Relaxed structures from a DFT study of Mo(N(CH3)2)4 adsorbed on Si-terminated Mo3Si(110)

They can include metastable forms and reference structures, such as a clean host or a free molecule. Learned potentials proposed many of the starting structures, and made any amorphous part.

A slab (C8H24Mo73N4Si36, net moment 0.5 μB), relaxed in rev-vdW-DF2 with the first 48 atoms held:
145
Lattice="14.6733 0 0 -4.8911 13.8341 0 0 0 27.5" pbc="T T F"
Si 7.337 0 6
Si 3.261 1.153 6
Si -0.815 2.306 6
Si 9.782 3.459 6
Si 5.706 4.611 6
Si 1.63 5.764 6
Si -2.446 6.917 6
Si 8.152 8.07 6
Si 4.076 9.223 6
Si 0 10.376 6
Si -4.076 11.528 6
Si 6.522 12.681 6
Mo 0.815 0.288 6.865
Mo 9.782 0.865 6.865
Mo 7.337 2.594 6.865
Mo 1.63 3.17 6.865
Mo -0.815 4.9 6.865
Mo 8.152 5.476 6.865
Mo 5.706 7.205 6.865
Mo 0 7.782 6.865
Mo -2.446 9.511 6.865
Mo 6.521 10.087 6.865
Mo 4.076 11.817 6.865
Mo -1.63 12.393 6.865
Mo 5.299 0.576 7.729
Mo 12.635 0.576 7.729
Mo 4.484 2.882 7.729
Mo 11.82 2.882 7.729
Mo 3.668 5.188 7.729
Mo 11.005 5.188 7.729
Mo 2.853 7.493 7.729
Mo 10.19 7.493 7.729
Mo 2.038 9.799 7.729
Mo 9.375 9.799 7.729
Mo 1.223 12.105 7.729
Mo 8.559 12.105 7.729
Mo 8.152 0.288 8.594
Mo 2.446 0.865 8.594
Mo 0 2.594 8.594
Mo 8.967 3.17 8.594
Mo 6.522 4.9 8.594
Mo 0.815 5.476 8.594
Mo -1.63 7.205 8.594
Mo 7.337 7.782 8.594
Mo 4.891 9.511 8.594
Mo -0.815 10.087 8.594
Mo -3.261 11.817 8.594
Mo 5.706 12.393 8.594
Si 0.015 0.004 9.435
Si 10.582 1.147 9.436
Si 6.536 2.31 9.435
Si 2.43 3.453 9.436
Si -1.613 4.617 9.435
Si 8.953 5.76 9.435
Si 4.906 6.922 9.435
Si 0.798 8.065 9.436
Si -3.246 9.227 9.436
Si 7.322 10.37 9.435
Si 3.276 11.534 9.436
Si -0.831 12.676 9.435
Mo 4.171 1.475 10.319
Mo 12.947 1.982 10.319
Mo 10.696 3.782 10.314
Mo 4.796 4.289 10.319
Mo 2.54 6.087 10.318
Mo 11.317 6.594 10.32
Mo 9.062 8.392 10.323
Mo 3.163 8.901 10.316
Mo 0.911 10.699 10.319
Mo 9.686 11.205 10.319
Mo 7.433 13.003 10.32
Mo 1.534 13.511 10.32
Mo 1.221 1.729 11.16
Mo 8.559 1.728 11.161
Mo 0.408 4.035 11.162
Mo 7.747 4.035 11.157
Mo -0.408 6.341 11.162
Mo 6.931 6.341 11.16
Mo -1.224 8.646 11.163
Mo 6.113 8.646 11.159
Mo -2.038 10.952 11.161
Mo 5.3 10.953 11.161
Mo -2.854 13.257 11.161
Mo 4.484 13.257 11.162
Mo 11.341 1.411 12.109
Mo 5.78 2.043 12.111
Mo 3.185 3.719 12.107
Mo 12.305 4.35 12.106
Mo 9.708 6.025 12.11
Mo 4.149 6.655 12.103
Mo 1.554 8.332 12.106
Mo 10.675 8.962 12.109
Mo 8.078 10.638 12.11
Mo 2.518 11.268 12.11
Mo -0.077 12.942 12.108
Mo 9.043 13.572 12.109
Si 3.336 1.179 12.687
Si 13.781 2.278 12.689
Si 9.867 3.479 12.674
Si 5.633 4.584 12.683
Si 1.708 5.793 12.691
Si 12.149 6.888 12.692
Si 8.227 8.099 12.693
Si 3.995 9.201 12.678
Si 0.077 10.403 12.689
Si 10.52 11.5 12.69
Si 6.6 12.707 12.691
Si 2.367 13.807 12.691
H 5.667 2.277 14.946
H 7.75 4.478 14.929
H 3.544 3.64 15.017
H 4.871 6.527 14.984
H 8.911 5.825 15.081
H 5.737 8.072 15.218
H 9.375 4.185 15.619
C 8.533 4.903 15.572
C 4.991 7.386 15.664
H 4.024 7.92 15.716
C 5.795 2.528 16.02
C 3.769 3.862 16.081
H 6.872 2.524 16.242
N 5.211 3.836 16.3
H 3.358 4.855 16.312
H 5.301 1.729 16.604
H 3.253 3.101 16.697
N 8.021 5.174 16.91
N 5.398 6.934 16.993
Mo 6.137 5.182 17.331
H 9.402 6.737 17.331
H 6.343 8.769 17.513
C 9.025 5.795 17.77
H 9.89 5.118 17.899
C 5.598 8.054 17.909
H 4.65 8.606 18.051
H 8.604 6.012 18.762
H 5.941 7.696 18.89
N 5.943 4.796 19.224
H 7.652 3.561 19.322
H 4.125 5.852 19.414
C 6.764 3.809 19.918
C 4.737 5.132 19.973
H 6.202 2.876 20.113
H 4.121 4.235 20.178
H 7.101 4.205 20.895
H 5 5.584 20.948

A slab (C8H24Mo73N4Si36, net moment 0.5 μB), relaxed in rev-vdW-DF2 with the first 48 atoms held:
145
Lattice="14.6733 0 0 -4.8911 13.8341 0 0 0 27.5" pbc="T T F"
Si 7.337 0 6
Si 3.261 1.153 6
Si -0.815 2.306 6
Si 9.782 3.459 6
Si 5.706 4.611 6
Si 1.63 5.764 6
Si -2.446 6.917 6
Si 8.152 8.07 6
Si 4.076 9.223 6
Si 0 10.376 6
Si -4.076 11.528 6
Si 6.522 12.681 6
Mo 0.815 0.288 6.865
Mo 9.782 0.865 6.865
Mo 7.337 2.594 6.865
Mo 1.63 3.17 6.865
Mo -0.815 4.9 6.865
Mo 8.152 5.476 6.865
Mo 5.706 7.205 6.865
Mo 0 7.782 6.865
Mo -2.446 9.511 6.865
Mo 6.521 10.087 6.865
Mo 4.076 11.817 6.865
Mo -1.63 12.393 6.865
Mo 5.299 0.576 7.729
Mo 12.635 0.576 7.729
Mo 4.484 2.882 7.729
Mo 11.82 2.882 7.729
Mo 3.668 5.188 7.729
Mo 11.005 5.188 7.729
Mo 2.853 7.493 7.729
Mo 10.19 7.493 7.729
Mo 2.038 9.799 7.729
Mo 9.375 9.799 7.729
Mo 1.223 12.105 7.729
Mo 8.559 12.105 7.729
Mo 8.152 0.288 8.594
Mo 2.446 0.865 8.594
Mo 0 2.594 8.594
Mo 8.967 3.17 8.594
Mo 6.522 4.9 8.594
Mo 0.815 5.476 8.594
Mo -1.63 7.205 8.594
Mo 7.337 7.782 8.594
Mo 4.891 9.511 8.594
Mo -0.815 10.087 8.594
Mo -3.261 11.817 8.594
Mo 5.706 12.393 8.594
Si 0.015 0.005 9.436
Si 10.582 1.147 9.435
Si 6.537 2.312 9.436
Si 2.43 3.453 9.436
Si -1.615 4.616 9.435
Si 8.952 5.759 9.435
Si 4.907 6.922 9.435
Si 0.799 8.065 9.436
Si -3.245 9.228 9.436
Si 7.322 10.371 9.435
Si 3.276 11.534 9.436
Si -0.832 12.676 9.435
Mo 4.171 1.476 10.319
Mo 12.947 1.983 10.319
Mo 10.694 3.781 10.32
Mo 4.795 4.289 10.319
Mo 2.542 6.086 10.318
Mo 11.317 6.594 10.32
Mo 9.065 8.393 10.319
Mo 3.165 8.9 10.316
Mo 0.91 10.7 10.318
Mo 9.686 11.206 10.319
Mo 7.432 13.004 10.322
Mo 1.533 13.513 10.316
Mo 1.222 1.729 11.161
Mo 8.561 1.731 11.161
Mo 0.406 4.034 11.162
Mo 7.746 4.035 11.161
Mo -0.409 6.34 11.161
Mo 6.931 6.341 11.162
Mo -1.224 8.646 11.162
Mo 6.116 8.646 11.157
Mo -2.039 10.952 11.161
Mo 5.3 10.953 11.16
Mo -2.854 13.258 11.162
Mo 4.484 13.258 11.161
Mo 11.338 1.414 12.11
Mo 5.778 2.045 12.11
Mo 3.185 3.719 12.107
Mo 12.303 4.349 12.11
Mo 9.709 6.024 12.109
Mo 4.151 6.654 12.109
Mo 1.555 8.332 12.102
Mo 10.675 8.962 12.108
Mo 8.079 10.636 12.109
Mo 2.518 11.271 12.104
Mo -0.077 12.946 12.106
Mo 9.043 13.573 12.11
Si 3.337 1.181 12.69
Si 13.78 2.278 12.69
Si 9.861 3.485 12.69
Si 5.63 4.582 12.687
Si 1.709 5.79 12.686
Si 12.151 6.889 12.691
Si 8.234 8.095 12.685
Si 3.997 9.195 12.678
Si 0.077 10.408 12.688
Si 10.52 11.501 12.69
Si 6.599 12.707 12.693
Si 2.364 13.815 12.678
H 5.056 7.037 14.744
H 6.413 9.184 14.756
H 4.247 11.196 14.919
H 2.156 8.061 15.092
H 2.838 12.262 15.184
H 0.568 8.809 15.428
C 3.805 11.928 15.61
H 4.474 12.809 15.65
C 4.925 7.178 15.84
C 1.359 8.154 15.844
C 6.228 9.227 15.846
H 0.919 7.152 16.003
H 3.966 6.723 16.126
H 6.229 10.285 16.149
N 4.946 8.599 16.165
H 5.749 6.634 16.339
H 7.065 8.71 16.352
N 3.632 11.353 16.941
N 1.893 8.683 17.095
Mo 3.654 9.455 17.307
H 2.072 12.683 17.511
H 0.072 9.594 17.713
C 3.045 12.308 17.877
H 3.713 13.181 18.003
C 0.845 8.9 18.09
H 0.346 7.944 18.335
H 2.896 11.843 18.862
H 1.269 9.314 19.016
N 4.168 9.214 19.166
H 5.377 10.944 19.234
H 3.153 7.375 19.375
C 5.188 10.03 19.815
C 3.911 7.977 19.895
H 6.143 9.481 19.92
H 4.828 7.367 20.001
H 4.86 10.325 20.829
H 3.539 8.198 20.914

A slab (C8H24Mo73N4Si36, net moment 0.5 μB), relaxed in rev-vdW-DF2 with the first 48 atoms held:
145
Lattice="14.6733 0 0 -4.8911 13.8341 0 0 0 27.5" pbc="T T F"
Si 7.337 0 6
Si 3.261 1.153 6
Si -0.815 2.306 6
Si 9.782 3.459 6
Si 5.706 4.611 6
Si 1.63 5.764 6
Si -2.446 6.917 6
Si 8.152 8.07 6
Si 4.076 9.223 6
Si 0 10.376 6
Si -4.076 11.528 6
Si 6.522 12.681 6
Mo 0.815 0.288 6.865
Mo 9.782 0.865 6.865
Mo 7.337 2.594 6.865
Mo 1.63 3.17 6.865
Mo -0.815 4.9 6.865
Mo 8.152 5.476 6.865
Mo 5.706 7.205 6.865
Mo 0 7.782 6.865
Mo -2.446 9.511 6.865
Mo 6.521 10.087 6.865
Mo 4.076 11.817 6.865
Mo -1.63 12.393 6.865
Mo 5.299 0.576 7.729
Mo 12.635 0.576 7.729
Mo 4.484 2.882 7.729
Mo 11.82 2.882 7.729
Mo 3.668 5.188 7.729
Mo 11.005 5.188 7.729
Mo 2.853 7.493 7.729
Mo 10.19 7.493 7.729
Mo 2.038 9.799 7.729
Mo 9.375 9.799 7.729
Mo 1.223 12.105 7.729
Mo 8.559 12.105 7.729
Mo 8.152 0.288 8.594
Mo 2.446 0.865 8.594
Mo 0 2.594 8.594
Mo 8.967 3.17 8.594
Mo 6.522 4.9 8.594
Mo 0.815 5.476 8.594
Mo -1.63 7.205 8.594
Mo 7.337 7.782 8.594
Mo 4.891 9.511 8.594
Mo -0.815 10.087 8.594
Mo -3.261 11.817 8.594
Mo 5.706 12.393 8.594
Si 0.015 0.004 9.434
Si 10.584 1.148 9.434
Si 6.538 2.313 9.434
Si 2.435 3.455 9.44
Si -1.614 4.617 9.434
Si 8.952 5.76 9.436
Si 4.908 6.921 9.435
Si 0.799 8.064 9.436
Si -3.246 9.228 9.436
Si 7.322 10.37 9.435
Si 3.276 11.534 9.435
Si -0.83 12.677 9.436
Mo 4.169 1.481 10.314
Mo 12.949 1.982 10.32
Mo 10.696 3.783 10.315
Mo 4.796 4.29 10.327
Mo 2.542 6.081 10.316
Mo 11.316 6.595 10.319
Mo 9.064 8.392 10.321
Mo 3.164 8.9 10.316
Mo 0.911 10.699 10.318
Mo 9.686 11.205 10.319
Mo 7.434 13.004 10.32
Mo 1.535 13.511 10.32
Mo 1.222 1.729 11.16
Mo 8.564 1.729 11.158
Mo 0.409 4.034 11.163
Mo 7.746 4.035 11.158
Mo -0.411 6.341 11.158
Mo 6.93 6.34 11.162
Mo -1.223 8.647 11.162
Mo 6.117 8.648 11.16
Mo -2.037 10.952 11.161
Mo 5.301 10.954 11.161
Mo -2.857 13.255 11.159
Mo 4.485 13.258 11.161
Mo 11.341 1.411 12.108
Mo 5.79 2.044 12.093
Mo 3.173 3.713 12.142
Mo 12.308 4.351 12.106
Mo 9.708 6.024 12.109
Mo 4.156 6.659 12.096
Mo 1.556 8.337 12.109
Mo 10.675 8.962 12.11
Mo 8.077 10.639 12.109
Mo 2.519 11.27 12.106
Mo -0.071 12.94 12.111
Mo 9.043 13.572 12.109
Si 3.343 1.167 12.67
Si 13.782 2.278 12.692
Si 9.872 3.48 12.675
Si 5.626 4.579 12.702
Si 1.704 5.807 12.675
Si 12.15 6.889 12.691
Si 8.23 8.1 12.689
Si 3.997 9.203 12.679
Si 0.077 10.403 12.691
Si 10.52 11.5 12.69
Si 6.6 12.708 12.691
Si 2.37 13.81 12.691
H 3.079 3.519 14.415
H 8.354 5.277 14.553
H 7.778 2.697 14.679
H 5.869 6.775 15.014
H 4.26 7.515 15.189
H 4.129 1.48 15.498
C 2.898 3.855 15.486
H 2.807 4.947 15.472
C 8.184 5.258 15.65
C 5.175 7.219 15.739
C 7.647 2.885 15.762
H 1.933 3.4 15.775
N 7.193 4.252 15.997
H 7.854 6.259 15.958
H 6.903 2.155 16.124
H 9.153 5.038 16.136
H 5.627 8.139 16.156
H 8.608 2.686 16.271
N 3.963 3.419 16.349
C 4.023 1.97 16.485
N 4.843 6.271 16.799
Mo 5.512 4.49 16.916
H 3.103 1.586 16.964
H 4.878 1.663 17.108
H 2.892 6.997 17.192
C 3.84 6.797 17.724
H 4.184 7.75 18.165
H 3.649 6.078 18.53
N 5.901 4.334 18.822
H 6.723 6.283 18.886
H 5.19 2.37 19.116
C 6.702 5.36 19.483
C 5.832 3.113 19.606
H 7.746 5.025 19.634
H 6.834 2.665 19.764
H 6.28 5.602 20.476
H 5.402 3.32 20.604

A slab (C8H24Mo73N4Si36, net moment 0.5 μB), relaxed in rev-vdW-DF2 with the first 48 atoms held:
145
Lattice="14.6733 0 0 -4.8911 13.8341 0 0 0 27.5" pbc="T T F"
Si 7.337 0 6
Si 3.261 1.153 6
Si -0.815 2.306 6
Si 9.782 3.459 6
Si 5.706 4.611 6
Si 1.63 5.764 6
Si -2.446 6.917 6
Si 8.152 8.07 6
Si 4.076 9.223 6
Si 0 10.376 6
Si -4.076 11.528 6
Si 6.522 12.681 6
Mo 0.815 0.288 6.865
Mo 9.782 0.865 6.865
Mo 7.337 2.594 6.865
Mo 1.63 3.17 6.865
Mo -0.815 4.9 6.865
Mo 8.152 5.476 6.865
Mo 5.706 7.205 6.865
Mo 0 7.782 6.865
Mo -2.446 9.511 6.865
Mo 6.521 10.087 6.865
Mo 4.076 11.817 6.865
Mo -1.63 12.393 6.865
Mo 5.299 0.576 7.729
Mo 12.635 0.576 7.729
Mo 4.484 2.882 7.729
Mo 11.82 2.882 7.729
Mo 3.668 5.188 7.729
Mo 11.005 5.188 7.729
Mo 2.853 7.493 7.729
Mo 10.19 7.493 7.729
Mo 2.038 9.799 7.729
Mo 9.375 9.799 7.729
Mo 1.223 12.105 7.729
Mo 8.559 12.105 7.729
Mo 8.152 0.288 8.594
Mo 2.446 0.865 8.594
Mo 0 2.594 8.594
Mo 8.967 3.17 8.594
Mo 6.522 4.9 8.594
Mo 0.815 5.476 8.594
Mo -1.63 7.205 8.594
Mo 7.337 7.782 8.594
Mo 4.891 9.511 8.594
Mo -0.815 10.087 8.594
Mo -3.261 11.817 8.594
Mo 5.706 12.393 8.594
Si 0.015 0.005 9.435
Si 10.583 1.148 9.436
Si 6.538 2.311 9.435
Si 2.43 3.453 9.435
Si -1.615 4.616 9.435
Si 8.952 5.759 9.435
Si 4.907 6.922 9.436
Si 0.8 8.066 9.436
Si -3.246 9.228 9.435
Si 7.322 10.371 9.435
Si 3.276 11.534 9.436
Si -0.831 12.675 9.436
Mo 4.173 1.474 10.316
Mo 12.947 1.983 10.322
Mo 10.694 3.781 10.319
Mo 4.796 4.287 10.317
Mo 2.541 6.087 10.316
Mo 11.315 6.594 10.319
Mo 9.063 8.393 10.32
Mo 3.165 8.901 10.318
Mo 0.911 10.698 10.319
Mo 9.686 11.206 10.32
Mo 7.433 13.004 10.319
Mo 1.535 13.511 10.319
Mo 1.222 1.729 11.161
Mo 8.561 1.729 11.162
Mo 0.407 4.034 11.16
Mo 7.746 4.035 11.161
Mo -0.409 6.341 11.157
Mo 6.93 6.341 11.162
Mo -1.225 8.646 11.162
Mo 6.115 8.647 11.161
Mo -2.039 10.951 11.161
Mo 5.3 10.953 11.162
Mo -2.855 13.256 11.161
Mo 4.485 13.258 11.161
Mo 11.336 1.414 12.11
Mo 5.783 2.041 12.106
Mo 3.188 3.716 12.104
Mo 12.301 4.35 12.109
Mo 9.705 6.025 12.108
Mo 4.151 6.655 12.102
Mo 1.556 8.333 12.11
Mo 10.671 8.963 12.109
Mo 8.077 10.637 12.109
Mo 2.522 11.268 12.107
Mo -0.071 12.942 12.11
Mo 9.041 13.573 12.11
Si 3.342 1.173 12.679
Si 13.781 2.28 12.693
Si 9.86 3.486 12.69
Si 5.63 4.579 12.686
Si 1.71 5.792 12.677
Si 12.147 6.891 12.686
Si 8.229 8.097 12.691
Si 3.997 9.197 12.686
Si 0.077 10.405 12.686
Si 10.519 11.501 12.69
Si 6.6 12.709 12.69
Si 2.369 13.806 12.69
H 0.759 8.004 14.745
H -0.661 5.904 14.773
H 1.464 3.813 14.927
H 3.633 6.908 15.067
H 2.83 2.694 15.198
H 5.208 6.125 15.388
C 1.879 3.072 15.625
H 1.176 2.218 15.676
C 4.435 6.795 15.812
C 0.897 7.859 15.84
C -0.463 5.849 15.86
H 4.899 7.788 15.972
H 1.87 8.289 16.115
H -0.488 4.79 16.156
N 0.84 6.441 16.166
H 0.092 8.427 16.346
H -1.278 6.384 16.381
N 2.08 3.652 16.948
N 3.9 6.273 17.066
Mo 2.119 5.554 17.299
H 3.599 2.276 17.522
H 5.701 5.309 17.657
C 2.641 2.687 17.89
H 1.945 1.838 18.027
C 4.952 6.022 18.047
H 5.481 6.962 18.291
H 2.812 3.155 18.87
H 4.527 5.614 18.975
N 1.634 5.826 19.162
H 0.36 4.145 19.252
H 2.721 7.626 19.351
C 0.588 5.055 19.824
H -0.345 5.641 19.933
C 1.945 7.057 19.881
H 1.053 7.703 19.99
H 0.912 4.755 20.839
H 2.316 6.828 20.898

A slab (C8H24Mo73N4Si36), relaxed in rev-vdW-DF2 with the first 48 atoms held:
145
Lattice="14.6733 0 0 -4.8911 13.8341 0 0 0 27.5" pbc="T T F"
Si 7.337 0 6
Si 3.261 1.153 6
Si -0.815 2.306 6
Si 9.782 3.459 6
Si 5.706 4.611 6
Si 1.63 5.764 6
Si -2.446 6.917 6
Si 8.152 8.07 6
Si 4.076 9.223 6
Si 0 10.376 6
Si -4.076 11.528 6
Si 6.522 12.681 6
Mo 0.815 0.288 6.865
Mo 9.782 0.865 6.865
Mo 7.337 2.594 6.865
Mo 1.63 3.17 6.865
Mo -0.815 4.9 6.865
Mo 8.152 5.476 6.865
Mo 5.706 7.205 6.865
Mo 0 7.782 6.865
Mo -2.446 9.511 6.865
Mo 6.521 10.087 6.865
Mo 4.076 11.817 6.865
Mo -1.63 12.393 6.865
Mo 5.299 0.576 7.729
Mo 12.635 0.576 7.729
Mo 4.484 2.882 7.729
Mo 11.82 2.882 7.729
Mo 3.668 5.188 7.729
Mo 11.005 5.188 7.729
Mo 2.853 7.493 7.729
Mo 10.19 7.493 7.729
Mo 2.038 9.799 7.729
Mo 9.375 9.799 7.729
Mo 1.223 12.105 7.729
Mo 8.559 12.105 7.729
Mo 8.152 0.288 8.594
Mo 2.446 0.865 8.594
Mo 0 2.594 8.594
Mo 8.967 3.17 8.594
Mo 6.522 4.9 8.594
Mo 0.815 5.476 8.594
Mo -1.63 7.205 8.594
Mo 7.337 7.782 8.594
Mo 4.891 9.511 8.594
Mo -0.815 10.087 8.594
Mo -3.261 11.817 8.594
Mo 5.706 12.393 8.594
Si 0.011 0.002 9.427
Si 10.584 1.149 9.425
Si 6.547 2.298 9.434
Si 2.432 3.45 9.436
Si -1.619 4.616 9.429
Si 8.956 5.76 9.428
Si 4.905 6.929 9.434
Si 0.79 8.079 9.437
Si -3.243 9.233 9.436
Si 7.324 10.371 9.429
Si 3.255 11.535 9.464
Si -0.827 12.669 9.457
Mo 4.185 1.443 10.293
Mo 12.944 1.984 10.317
Mo 10.697 3.783 10.318
Mo 4.798 4.29 10.301
Mo 2.541 6.09 10.303
Mo 11.312 6.596 10.32
Mo 9.063 8.395 10.32
Mo 3.152 8.944 10.289
Mo 9.688 11.208 10.318
Mo 7.431 13.007 10.316
Mo 1.524 13.454 10.335
Mo 0.88 10.728 10.367
Mo 1.202 1.73 11.139
Mo 8.579 1.741 11.144
Mo -1.236 8.647 11.149
Mo 6.127 8.648 11.15
Mo 0.394 4.037 11.152
Mo 7.755 4.045 11.152
Mo -0.42 6.34 11.15
Mo 6.935 6.345 11.151
Mo -2.032 10.957 11.188
Mo 5.303 10.96 11.169
Mo -2.854 13.256 11.165
Mo 4.488 13.254 11.163
Mo 1.548 8.295 12.037
Mo 11.336 1.414 12.1
Mo 5.797 2.067 12.053
Mo 3.196 3.728 12.088
Mo 12.301 4.349 12.107
Mo 9.702 6.026 12.105
Mo 4.157 6.643 12.09
Mo 10.669 8.966 12.1
Mo 8.067 10.632 12.101
Mo 9.043 13.58 12.103
Mo 2.572 11.276 12.364
Mo -0.165 12.949 12.375
Si 7.241 0.022 12.614
Si 3.3 1.236 12.616
Si 4.006 9.154 12.616
Si 13.78 2.279 12.691
Si 9.861 3.487 12.691
Si 5.635 4.591 12.678
Si 1.708 5.774 12.664
Si 12.145 6.886 12.686
Si 8.228 8.099 12.692
Si 10.491 11.509 12.686
Si 6.611 12.713 12.688
Si 0.039 10.365 12.805
H 1.334 8.409 14.385
H -2.283 10.408 14.414
H -0.291 7.676 14.552
N -0.268 9.791 14.605
N 2.997 11.39 14.628
H -2.188 12.409 14.593
N -0.234 13.262 14.611
H 4.875 12.356 14.686
Mo 0.935 11.6 14.84
H 3.508 13.473 14.756
H 4.907 1.516 14.903
C 0.358 8.493 14.909
H 2.778 0.267 15.109
H 6.384 0.577 15.137
C -1.655 9.841 15.116
C 3.86 12.492 15.102
H -2.068 8.821 15.161
H 2.844 9.319 15.17
H 4.491 9.982 15.16
C -1.599 13.124 15.175
C 5.298 0.563 15.308
C 3.437 10.207 15.407
H 0.565 8.351 15.982
H -1.726 10.299 16.113
H 3.935 12.489 16.203
H -1.551 12.818 16.236
H 5.086 0.514 16.388
H 3.37 10.408 16.491
N 0.88 11.388 16.844
H 2.038 13.164 17.062
H -0.239 9.618 17.223
C 0.358 10.368 17.742
C 1.591 12.365 17.666
H 2.404 11.884 18.246
H 1.183 9.846 18.268
H 0.909 12.837 18.401
H -0.279 10.825 18.526
